Relaxed structures: Sb2Te2Se on Bi2Te2Se

In the stack, the two sheets are strained by up to about 3% to share a cell.

The stack (Bi14Sb14Se14Te28), relaxed in r2SCAN+rVV10:
70
Lattice="11.2114 0 0 -5.6057 9.7094 0 0 0 31.8976" pbc="T T F"
Te 0 -0.001 6.969
Te 7.207 1.386 6.968
Te 3.204 2.776 6.968
Te -0.8 4.16 6.967
Te 6.408 5.549 6.968
Te 2.402 6.936 6.967
Te -1.603 8.322 6.968
Bi 4.807 0.926 8.748
Bi 0.799 2.313 8.746
Bi 8.006 3.699 8.748
Bi 4.004 5.083 8.747
Bi 0.001 6.474 8.748
Bi -4.002 7.859 8.744
Bi 3.202 9.247 8.746
Se 2.398 0.467 10.626
Se 9.61 1.842 10.621
Se 5.608 3.239 10.615
Se 1.603 4.628 10.622
Se -2.398 6.007 10.623
Se 4.808 7.399 10.628
Se 0.794 8.783 10.619
Bi 7.207 1.387 12.506
Bi 3.206 2.772 12.499
Bi -0.804 4.153 12.486
Bi 6.408 5.551 12.501
Bi 2.409 6.94 12.486
Bi -1.61 8.329 12.492
Bi -5.605 9.707 12.502
Te -0.009 6.467 14.244
Te 4.801 0.926 14.294
Te 0.82 2.313 14.281
Te 8.011 3.686 14.289
Te 4.009 5.101 14.279
Te -4.009 7.852 14.297
Te 3.193 9.258 14.291
Te 6.724 1.098 17.856
Te -0.516 2.487 17.872
Te 3.508 3.85 17.872
Te 7.515 5.266 17.863
Te 0.321 6.649 17.906
Te 4.322 8.015 17.86
Te -2.887 9.427 17.855
Sb 0.312 0.167 19.587
Sb 4.312 1.555 19.582
Sb 8.318 2.941 19.584
Sb 1.113 4.326 19.606
Sb 5.118 5.723 19.587
Sb -2.101 7.109 19.597
Sb 1.916 8.498 19.597
Se 9.125 0.637 21.371
Se 1.909 2.015 21.367
Se 5.909 3.406 21.384
Se -1.293 4.8 21.373
Se 2.71 6.176 21.371
Se 6.714 7.571 21.362
Se -0.484 8.95 21.374
Sb 6.714 1.097 23.152
Sb -0.49 2.483 23.157
Sb 3.518 3.87 23.153
Sb 7.517 5.25 23.155
Sb 0.309 6.642 23.154
Sb 4.311 8.031 23.16
Sb -2.89 9.417 23.159
Te 0.31 0.17 24.868
Te 4.315 1.555 24.869
Te 8.318 2.946 24.869
Te 1.109 4.331 24.87
Te 5.113 5.717 24.869
Te -2.092 7.107 24.869
Te 1.915 8.493 24.869
